Relaxed structures from a DFT study of Co at the coincidence interface of Ir(111) with Ti-terminated TiN(111)

They can include metastable forms and reference structures, such as a clean host or a free molecule. Learned potentials proposed many of the starting structures, and made any amorphous part.

A slab (CoIr95N39Ti52, net moment 10.8 μB), relaxed in r2SCAN with the first 42 atoms held:
187
Lattice="10.8748 0 0 -5.4374 9.4178 0 0 0 33.45" pbc="T T F"
N 9.21 0.513 12.511
N 1.273 1.18 12.511
N 4.221 1.892 12.548
N 7.12 2.71 12.548
N -0.82 3.412 12.482
N 2.065 4.091 12.491
N 4.962 4.812 12.548
N -2.931 5.579 12.491
N -0.003 6.277 12.458
N 2.887 7.002 12.482
N 5.82 7.72 12.511
N -2.076 8.417 12.482
N 0.857 9.162 12.491
Ti 2.953 0.66 13.664
Ti 5.983 1.402 13.664
Ti 8.821 2.228 13.664
Ti 0.802 2.857 13.676
Ti 3.657 3.531 13.664
Ti 6.663 4.481 13.664
Ti -1.256 5.127 13.667
Ti 1.619 5.767 13.667
Ti 4.529 6.525 13.664
Ti -3.367 7.29 13.676
Ti -0.372 7.937 13.667
Ti 2.556 8.684 13.676
Ti 5.435 9.417 13.651
Ir -0.034 1.551 15.805
Ir -1.351 3.859 15.848
Ir -0.003 6.277 15.814
Ir 2.764 6.319 15.848
Ir 4.106 8.614 15.805
Ir -4.081 8.667 15.805
Ir -1.423 8.653 15.848
Ir 8.103 1.493 15.865
Ir 2.675 1.649 15.865
Ir 1.406 3.979 15.853
Ir -2.698 6.206 15.853
Ir 5.525 6.271 15.865
Ir 1.283 8.647 15.853
Ir 5.364 1.596 15.988
Ir 6.804 3.847 15.988
Ir 4.135 3.97 15.988
Ti 2.924 0.724 6.503
Ti 5.852 1.449 6.509
Ti 8.778 2.172 6.503
Ti 0.834 2.896 6.502
Ti 3.762 3.62 6.509
Ti 6.687 4.344 6.509
Ti -1.259 5.067 6.503
Ti 1.672 5.795 6.503
Ti 4.598 6.518 6.503
Ti -3.351 7.243 6.502
Ti -0.424 7.969 6.503
Ti 2.506 8.693 6.502
Ti 5.434 9.417 6.5
N 4.599 0.241 7.615
N 7.526 0.968 7.615
N -0.419 1.69 7.61
N 2.51 2.411 7.615
N 5.434 3.138 7.619
N 8.36 3.863 7.615
N 0.416 4.585 7.61
N 3.343 5.31 7.615
N 6.267 6.034 7.615
N -1.678 6.76 7.61
N 1.252 7.486 7.61
N 4.178 8.21 7.61
N -3.768 8.931 7.61
Ti 9.199 0.485 8.817
Ti 1.255 1.204 8.817
Ti 4.185 1.93 8.829
Ti 7.106 2.66 8.829
Ti -0.842 3.381 8.82
Ti 2.087 4.098 8.818
Ti 5.013 4.824 8.829
Ti -2.935 5.556 8.818
Ti -0.003 6.277 8.812
Ti 2.925 6.998 8.82
Ti 5.85 7.725 8.817
Ti -2.091 8.452 8.82
Ti 0.839 9.177 8.818
N 2.929 0.716 10.066
N 5.856 1.452 10.076
N 8.784 2.179 10.066
N 0.84 2.892 10.06
N 3.763 3.615 10.076
N 6.683 4.346 10.075
N -1.259 5.07 10.054
N 1.67 5.793 10.054
N 4.589 6.518 10.066
N -3.356 7.239 10.06
N -0.421 7.968 10.054
N 2.506 8.7 10.06
N 5.434 9.416 10.063
Ti 4.613 0.233 11.319
Ti 7.543 0.978 11.312
Ti -0.409 1.695 11.296
Ti 2.509 2.392 11.312
Ti 8.36 3.878 11.319
Ti 0.423 4.585 11.309
Ti 3.329 5.301 11.319
Ti 6.251 6.043 11.312
Ti -1.68 6.753 11.309
Ti 1.249 7.491 11.309
Ti 4.168 8.217 11.297
Ti -3.768 8.919 11.297
Ti 5.434 3.138 11.352
Ir 1.344 0.803 18.114
Ir 9.502 0.763 18.114
Ir 0.006 3.152 18.119
Ir -1.342 5.48 18.135
Ir 1.357 5.517 18.145
Ir 6.834 5.472 18.15
Ir -2.714 7.832 18.118
Ir -0.025 7.837 18.136
Ir 2.699 7.847 18.118
Ir 5.457 7.848 18.115
Ir 4.032 0.783 18.154
Ir 6.756 0.759 18.15
Ir 5.435 3.137 18.192
Ir 8.176 3.103 18.155
Ir 2.713 3.183 18.151
Ir 4.094 5.531 18.156
Ir 8.152 0.001 20.341
Ir -1.351 2.34 20.343
Ir 1.36 2.353 20.342
Ir -1.37 7.055 20.343
Ir 4.081 7.079 20.344
Ir 6.795 7.06 20.342
Ir -2.737 9.412 20.344
Ir 5.435 9.416 20.332
Ir 6.796 2.344 20.367
Ir 4.069 2.355 20.362
Ir 0.006 4.704 20.351
Ir 2.725 4.724 20.359
Ir 5.444 4.713 20.362
Ir 8.165 4.692 20.351
Ir 1.354 7.074 20.35
Ir -0.021 9.415 20.352
Ir -0.003 1.566 22.576
Ir 2.715 1.566 22.577
Ir 5.436 1.567 22.581
Ir 8.156 1.567 22.58
Ir -1.353 3.924 22.56
Ir 1.357 3.919 22.576
Ir 4.069 3.928 22.568
Ir 6.797 3.921 22.579
Ir -2.721 6.275 22.569
Ir -0.005 6.278 22.57
Ir 2.719 6.282 22.577
Ir 5.436 6.28 22.577
Ir -4.083 8.632 22.577
Ir -1.363 8.632 22.57
Ir 1.358 8.625 22.56
Ir 4.076 8.635 22.575
Ir 1.358 0.784 24.784
Ir 4.085 0.787 24.786
Ir 6.795 0.8 24.8
Ir 9.507 0.788 24.789
Ir -0.006 3.14 24.778
Ir 2.723 3.142 24.778
Ir 5.451 3.13 24.801
Ir 8.142 3.128 24.8
Ir -1.36 5.483 24.775
Ir 1.357 5.494 24.785
Ir 4.077 5.488 24.778
Ir 6.797 5.481 24.785
Ir -2.719 7.843 24.78
Ir 0.002 7.85 24.775
Ir 5.434 7.848 24.784
Ir 2.709 7.853 24.778
Ir -1.349 2.348 26.946
Ir 4.066 2.346 26.946
Co 6.797 2.353 26.942
Ir -2.72 4.717 26.945
Ir -0.01 4.701 26.949
Ir 2.728 4.703 26.95
Ir 5.436 4.721 26.945
Ir 1.358 7.075 26.949
Ir -0.012 9.411 26.944
Ir 2.727 9.412 26.947
Ir 2.723 0 26.954
Ir 10.871 0 26.956
Ir 1.361 2.353 26.954
Ir -1.361 7.06 26.95
Ir 4.076 7.063 26.954
Ir 6.795 7.056 26.953

A slab (CoIr96N39Ti52, net moment 8.7 μB), relaxed in r2SCAN with the first 42 atoms held:
188
Lattice="10.8748 0 0 -5.4374 9.4178 0 0 0 33.45" pbc="T T F"
N 9.21 0.513 12.511
N 1.273 1.18 12.511
N 4.221 1.892 12.548
N 7.12 2.71 12.548
N -0.82 3.412 12.482
N 2.065 4.091 12.491
N 4.962 4.812 12.548
N -2.931 5.579 12.491
N -0.003 6.277 12.458
N 2.887 7.002 12.482
N 5.82 7.72 12.511
N -2.076 8.417 12.482
N 0.857 9.162 12.491
Ti 2.953 0.66 13.664
Ti 5.983 1.402 13.664
Ti 8.821 2.228 13.664
Ti 0.802 2.857 13.676
Ti 3.657 3.531 13.664
Ti 6.663 4.481 13.664
Ti -1.256 5.127 13.667
Ti 1.619 5.767 13.667
Ti 4.529 6.525 13.664
Ti -3.367 7.29 13.676
Ti -0.372 7.937 13.667
Ti 2.556 8.684 13.676
Ti 5.435 9.417 13.651
Ir -0.034 1.551 15.805
Ir -1.351 3.859 15.848
Ir -0.003 6.277 15.814
Ir 2.764 6.319 15.848
Ir 4.106 8.614 15.805
Ir -4.081 8.667 15.805
Ir -1.423 8.653 15.848
Ir 8.103 1.493 15.865
Ir 2.675 1.649 15.865
Ir 1.406 3.979 15.853
Ir -2.698 6.206 15.853
Ir 5.525 6.271 15.865
Ir 1.283 8.647 15.853
Ir 5.364 1.596 15.988
Ir 6.804 3.847 15.988
Ir 4.135 3.97 15.988
Co 5.855 7.724 4.72
Ti 2.91 0.709 6.49
Ti 5.851 1.449 6.496
Ti 8.781 2.163 6.5
Ti 0.83 2.88 6.501
Ti 3.768 3.627 6.506
Ti 6.68 4.364 6.496
Ti -1.27 5.077 6.501
Ti 1.686 5.8 6.501
Ti 4.632 6.549 6.506
Ti -3.395 7.257 6.506
Ti -0.432 7.97 6.5
Ti 2.527 8.688 6.49
Ti 5.445 9.371 6.503
N 4.598 0.243 7.606
N 7.524 0.967 7.605
N -0.425 1.698 7.61
N 2.513 2.408 7.604
N 5.436 3.137 7.61
N 8.357 3.861 7.604
N 0.417 4.585 7.596
N 3.338 5.3 7.616
N 6.268 6.032 7.639
N -1.667 6.76 7.611
N 1.253 7.49 7.599
N 4.177 8.21 7.634
N -3.767 8.932 7.635
Ti 9.199 0.497 8.819
Ti 1.249 1.212 8.82
Ti 4.182 1.927 8.82
Ti 7.105 2.662 8.82
Ti -0.845 3.386 8.815
Ti 2.084 4.093 8.813
Ti 5.003 4.818 8.831
Ti -2.925 5.557 8.82
Ti 0.003 6.276 8.807
Ti 2.921 6.989 8.822
Ti -2.081 8.447 8.821
Ti 0.842 9.176 8.809
Ti 5.849 7.724 8.855
N 10.87 0.003 10.069
N 2.93 0.716 10.064
N 5.856 1.452 10.07
N 8.781 2.183 10.065
N 0.839 2.894 10.06
N 3.761 3.611 10.074
N 6.683 4.346 10.073
N -1.256 5.07 10.054
N 1.669 5.79 10.054
N 4.586 6.513 10.073
N -3.351 7.238 10.066
N -0.416 7.969 10.053
N 2.506 8.7 10.057
Ti 4.613 0.234 11.316
Ti 7.542 0.977 11.31
Ti -0.408 1.693 11.294
Ti 2.512 2.392 11.31
Ti 5.436 3.137 11.35
Ti 8.36 3.876 11.316
Ti 0.423 4.585 11.306
Ti 3.33 5.303 11.316
Ti 6.25 6.041 11.313
Ti -1.682 6.753 11.308
Ti 1.248 7.493 11.307
Ti 4.166 8.218 11.298
Ti -3.765 8.92 11.298
Ir 1.344 0.803 18.115
Ir 9.502 0.763 18.115
Ir 0.006 3.152 18.119
Ir -1.343 5.479 18.135
Ir 1.357 5.517 18.135
Ir -2.714 7.833 18.119
Ir -0.025 7.837 18.136
Ir 2.699 7.848 18.119
Ir 5.457 7.848 18.115
Ir 4.033 0.782 18.156
Ir 6.756 0.759 18.151
Ir 5.434 3.138 18.193
Ir 8.176 3.103 18.156
Ir 2.713 3.184 18.151
Ir 4.094 5.53 18.155
Ir 6.833 5.472 18.151
Ir 8.152 0 20.343
Ir -1.349 2.341 20.345
Ir 1.36 2.354 20.343
Ir 0.008 4.705 20.344
Ir -1.369 7.055 20.345
Ir 1.355 7.072 20.345
Ir 4.08 7.079 20.345
Ir 6.795 7.06 20.343
Ir -2.737 9.412 20.345
Ir 5.435 9.417 20.334
Ir 6.797 2.344 20.364
Ir 4.068 2.356 20.364
Ir -2.708 4.693 20.354
Ir 2.724 4.726 20.354
Ir 5.443 4.714 20.364
Ir -0.021 9.413 20.354
Ir -0.001 1.566 22.577
Ir 2.713 1.566 22.578
Ir 5.435 1.566 22.578
Ir 8.159 1.566 22.578
Ir -1.358 3.921 22.571
Ir 1.357 3.922 22.57
Ir 4.074 3.925 22.578
Ir 6.797 3.923 22.578
Ir -2.721 6.278 22.57
Ir -0.002 6.277 22.564
Ir 2.717 6.281 22.571
Ir 5.435 6.282 22.578
Ir -4.083 8.632 22.577
Ir -1.365 8.631 22.571
Ir 1.358 8.632 22.57
Ir 4.078 8.634 22.577
Ir 1.357 0.782 24.786
Ir 4.075 0.782 24.783
Ir 6.795 0.783 24.783
Ir 9.515 0.783 24.787
Ir 0.001 3.138 24.782
Ir 2.717 3.139 24.782
Ir 5.436 3.138 24.784
Ir 8.157 3.137 24.783
Ir -1.359 5.491 24.78
Ir 1.357 5.495 24.779
Ir 4.076 5.495 24.783
Ir 6.796 5.493 24.782
Ir -2.721 7.845 24.782
Ir -0.004 7.846 24.779
Ir 2.716 7.849 24.783
Ir 5.435 7.848 24.787
Ir 8.154 0.001 26.956
Ir -1.359 2.354 26.956
Ir 1.361 2.353 26.956
Ir 4.077 2.353 26.954
Ir 6.796 2.354 26.954
Ir 0.001 4.707 26.952
Ir 2.719 4.708 26.953
Ir 5.436 4.707 26.954
Ir 8.156 4.706 26.953
Ir -1.361 7.06 26.952
Ir 1.358 7.063 26.952
Ir 4.076 7.063 26.956
Ir 6.795 7.06 26.956
Ir -2.72 9.415 26.956
Ir -0.002 9.417 26.953
Ir 5.436 9.417 26.958
